Relaxed point defects in Zr5Si4 (P41212)

Each is one defect in a periodic cell, named by the atoms that it adds and removes. Nearby atoms may have rearranged, and its site needn't be the most stable one. Unless it was free, the lattice is the bulk crystal's, which may come from another functional.

Nb in place of one Zr atom (NbSi32Zr39), relaxed in PBEsol:
72
Lattice="7.084 7.084 0 -7.084 7.084 0 0 0 12.9468" pbc="T T T"
Nb 1.242 1.242 0
Zr 1.24 8.324 0
Zr 3.557 6.012 0.445
Zr -3.551 6.032 0.46
Si 1.399 3.865 0.802
Si 1.412 10.984 0.809
Si 5.653 8.135 0.926
Si -1.464 8.116 0.952
Zr 0.013 6.043 1.589
Zr -3.567 9.587 1.629
Zr 3.538 9.591 1.641
Zr 0.019 13.152 1.585
Si -2.086 4.58 2.291
Si -2.086 11.664 2.289
Si 2.138 7.434 2.426
Si -4.972 7.456 2.403
Zr 0.005 2.469 2.771
Zr -0.007 9.564 2.778
Zr -4.782 4.786 3.232
Zr 2.302 4.778 3.23
Zr -2.487 7.094 3.679
Zr 4.613 7.091 3.691
Si -0.355 4.949 4.041
Si -0.356 12.038 4.04
Si -4.578 9.171 4.172
Si 2.506 9.167 4.18
Zr -2.51 3.553 4.833
Zr -2.509 10.637 4.83
Zr -6.052 7.075 4.868
Zr 1.031 7.072 4.875
Si -1.034 1.458 5.535
Si -1.039 8.539 5.528
Si -3.898 5.676 5.664
Si 3.186 5.674 5.665
Zr 1.066 3.534 6.019
Zr 1.063 10.621 6.018
Zr -1.24 5.844 6.473
Zr 5.845 5.845 6.473
Zr -3.55 8.15 6.928
Zr 3.537 8.147 6.929
Si -1.408 3.186 7.283
Si -1.41 10.27 7.282
Si -5.626 6.05 7.412
Si 1.455 6.045 7.419
Zr -0.008 1.032 8.079
Zr -3.531 4.574 8.114
Zr 3.553 4.575 8.117
Zr -0.012 8.115 8.072
Si 2.087 2.506 8.775
Si 2.083 9.59 8.767
Si -2.135 6.729 8.906
Si 4.954 6.728 8.907
Zr 0.01 4.597 9.268
Zr 0.007 11.697 9.256
Zr -2.298 2.302 9.715
Zr -2.306 9.386 9.716
Zr -4.615 7.089 10.176
Zr 2.48 7.077 10.168
Si 0.372 2.112 10.543
Si 0.35 9.222 10.52
Si -2.504 4.998 10.655
Si 4.58 4.998 10.658
Zr 2.504 3.517 11.318
Zr 2.507 10.622 11.306
Zr -1.041 7.097 11.358
Zr 6.068 7.103 11.362
Si 1.032 5.62 11.995
Si 1.051 12.737 12.021
Si -3.219 8.483 12.145
Si 3.9 8.496 12.138
Zr -1.052 3.533 12.486
Zr -1.072 10.64 12.502
